Relaxed structures from a DFT study of Co2(CO)8 adsorbed on bare CoSi2(111), ending in a Si-Co-Si trilayer

They can include metastable forms and reference structures, such as a clean host or a free molecule. Learned potentials proposed many of the starting structures, and made any amorphous part.

A slab (C8Co29O8Si54), relaxed in vdW-DF2 with the first 27 atoms held:
99
Lattice="11.6053 0 0 -5.8027 10.0505 0 0 0 29.8932" pbc="T T F"
Si 0 0 5.154
Si 3.869 0 5.154
Si 7.737 0 5.154
Si -1.934 3.35 5.154
Si 1.934 3.35 5.154
Si 5.802 3.35 5.154
Si -3.869 6.7 5.154
Si 0 6.7 5.154
Si 3.869 6.7 5.154
Co 0 2.234 5.944
Co 3.869 2.234 5.944
Co 7.737 2.234 5.944
Co -1.934 5.584 5.944
Co 1.934 5.584 5.944
Co 5.802 5.584 5.944
Co -3.869 8.934 5.944
Co 0 8.934 5.944
Co 3.869 8.934 5.944
Si 1.934 1.116 6.733
Si 5.802 1.116 6.733
Si 9.671 1.116 6.733
Si 0 4.466 6.733
Si 3.869 4.466 6.733
Si 7.737 4.466 6.733
Si -1.934 7.817 6.733
Si 1.934 7.817 6.733
Si 5.802 7.817 6.733
Si 0.001 2.237 8.276
Si 3.857 2.247 8.284
Si 7.758 2.271 8.297
Si -1.92 5.578 8.259
Si 1.902 5.566 8.273
Si 5.832 5.575 8.281
Si -3.863 8.917 8.276
Si -0.004 8.897 8.292
Si 3.903 8.934 8.306
Co 1.935 1.104 9.114
Co 5.812 1.12 9.066
Co -0.023 4.449 9.13
Co 3.862 4.491 9.063
Co 1.953 7.795 9.084
Co 9.682 1.145 9.174
Co -1.936 7.793 9.157
Co 5.835 7.793 9.182
Co 7.79 4.492 9.261
Si 5.783 3.351 9.807
Si 1.929 10.034 9.789
Si 0.015 0.001 9.878
Si 1.942 3.358 9.883
Si -3.846 6.72 9.928
Si 0.02 6.688 9.92
Si 3.873 6.7 9.924
Si -1.925 10.043 9.854
Si -1.905 3.349 10.043
Si 5.75 1.083 11.423
Si 3.854 4.467 11.404
Si 1.957 7.788 11.447
Si 1.982 1.128 11.492
Si 0.006 4.423 11.494
Si -1.978 7.774 11.547
Si 9.713 1.172 11.566
Si 5.903 7.777 11.58
Si 7.811 4.52 11.661
Co 7.742 0.003 12.108
Co 5.811 3.355 12.118
Co 0.035 0.006 12.222
Co 1.963 3.361 12.225
Co -1.926 10.021 12.198
Co 0.023 6.689 12.268
Co 3.9 6.7 12.286
Co -1.906 3.329 12.704
Si 3.901 2.249 12.928
Si 7.601 2.167 12.852
Co 7.765 6.631 12.939
Si 0.045 8.932 12.915
Si 3.852 8.935 12.895
Si 5.694 5.492 12.952
Si 1.972 5.606 12.979
Si -3.851 8.982 13.035
Si 0.13 2.215 13.053
Si -1.763 5.606 13.054
C 9.106 2.776 14.395
O 7.986 2.224 14.678
C 7.649 6.092 14.732
Co -0.882 3.041 15.309
Co -3.772 8.161 15.264
O 7.557 5.178 15.478
C -3.614 9.916 15.616
C 0.82 3.688 15.718
O 2.314 0.964 15.957
C -2.156 7.716 16.022
C 10.729 1.381 16.07
O 1.824 4.085 16.102
C 6.266 7.803 16.177
O -1.143 7.5 16.528
C -1.644 4.066 16.643
O 10.632 0.401 16.663
O 5.332 7.524 16.787
O -2.034 4.591 17.585
